Relaxed point defects in SnO2 (P42/mnm)

Each is one defect in a periodic cell, named by the atoms that it adds and removes. Nearby atoms may have rearranged, and its site needn't be the most stable one. Unless it was free, the lattice is the bulk crystal's, which may come from another functional.

One interstitial Ga atom (GaO48Sn24, charge +3), relaxed in r2SCAN:
73
Lattice="9.52 0 0 0 9.52 0 0 0 9.6024" pbc="T T T"
Sn 9.195 0.099 0.002
O 6.329 1.491 0.001
O 1.368 1.577 0
O 3.343 3.322 0.001
O 8.128 3.273 0
Sn 4.792 4.794 0
Sn 9.514 4.765 0
O 1.443 6.236 0
O 6.175 6.289 0
O 7.979 8.065 0
Sn 5.105 9.461 0.001
O 3.693 0.8 1.404
O 1.09 8.76 1.403
Sn 2.416 2.536 1.64
Sn 7.149 2.468 1.634
O 0.957 3.92 1.617
O 5.721 3.898 1.594
O 3.827 5.64 1.615
O 8.586 5.664 1.594
Sn 2.367 7.024 1.639
Sn 7.155 7.093 1.635
O 8.549 0.949 1.674
O 5.755 8.613 1.673
Sn 0.057 0.036 3.205
Sn 4.727 0.003 3.205
O 1.488 1.499 3.163
O 6.124 1.508 3.164
O 3.397 3.284 3.226
O 8.081 3.293 3.234
Sn 4.809 4.788 3.226
Sn 9.495 4.772 3.226
O 1.389 6.273 3.227
O 6.224 6.266 3.234
O 3.296 8.059 3.162
O 8.181 8.052 3.164
O 3.78 0.886 4.802
O 8.59 0.911 4.802
Sn 7.108 2.342 4.802
Sn 2.388 2.398 4.802
O 0.96 3.866 4.801
O 5.729 3.863 4.8
O 3.825 5.693 4.802
O 8.577 5.697 4.801
Sn 2.398 7.161 4.801
Sn 7.197 7.218 4.801
O 5.715 8.646 4.801
O 1.004 8.672 4.802
Sn 0.058 0.037 6.399
Sn 4.728 0.002 6.397
O 1.489 1.5 6.442
O 6.124 1.508 6.439
O 3.398 3.285 6.376
O 8.081 3.292 6.369
Sn 4.811 4.787 6.376
Sn 9.494 4.771 6.376
O 1.389 6.273 6.375
O 6.225 6.266 6.369
O 3.296 8.059 6.442
O 8.18 8.052 6.439
O 8.549 0.946 7.931
O 5.754 8.613 7.931
Sn 2.417 2.541 7.963
Sn 7.149 2.467 7.969
O 0.957 3.922 7.986
O 5.72 3.897 8.009
O 3.827 5.636 7.986
O 8.586 5.664 8.009
Sn 2.368 7.019 7.963
Sn 7.155 7.093 7.968
O 3.691 0.8 8.2
O 1.092 8.76 8.2
Ga 2.391 0.02 9.596
O 3.416 7.984 9.601
